Relaxed surfaces of Pb2HgO2Cl2 (C2/m)

Miller indices refer to the conventional cell with roughly a = 12.0 Å, b = 4.0 Å, c = 7.9 Å, beta = 122.5°. A slab's termination, or an adsorbate's site, needn't be the most stable one. Unless it was free, the lattice is the bulk crystal's, which may come from another functional.

A (001) slab (4 Cl, 2 Hg, 4 O and 4 Pb atoms), relaxed in r2SCAN+rVV10:
14
Lattice="3.9066 0 0 -1.9533 5.8619 0 0 0 25.4344" pbc="T T F"
Cl 0 4.984 7.267
Pb 1.953 2.762 7.815
O 0 2.004 9.011
Hg 0 0.018 9.414
O 1.954 3.882 9.83
Pb 0 3.172 11.044
Cl 1.953 0.651 11.648
Cl 1.954 3.625 13.786
Pb 0 1.105 14.391
O 1.953 0.395 15.604
Hg 0 4.259 16.021
O 0 2.272 16.424
Pb 1.953 1.515 17.62
Cl 1.953 5.155 18.168

A (001) slab (6 Cl, 3 Hg, 6 O and 6 Pb atoms), relaxed in r2SCAN+rVV10 with the first 7 atoms held:
21
Lattice="3.9066 0 0 -1.9533 5.8619 0 0 0 32.0058" pbc="T T F"
Cl 1.953 3.635 13.781
Pb 0 1.111 14.38
O 1.953 0.402 15.573
Hg 0 4.277 16.003
O 0 2.29 16.432
Pb 1.953 1.581 17.626
Cl 1.953 4.919 18.224
Cl 0 4.984 7.267
Pb 1.953 2.762 7.815
O 0 2.004 9.011
Hg 0 0.018 9.414
O 1.954 3.882 9.83
Pb 0 3.172 11.044
Cl 1.953 0.651 11.648
Cl 0 2.04 20.358
Pb 0 5.382 20.962
O 1.953 4.672 22.176
Hg 1.953 2.674 22.592
O 1.954 0.687 22.995
Pb 1.953 5.792 24.191
Cl 0 3.57 24.739
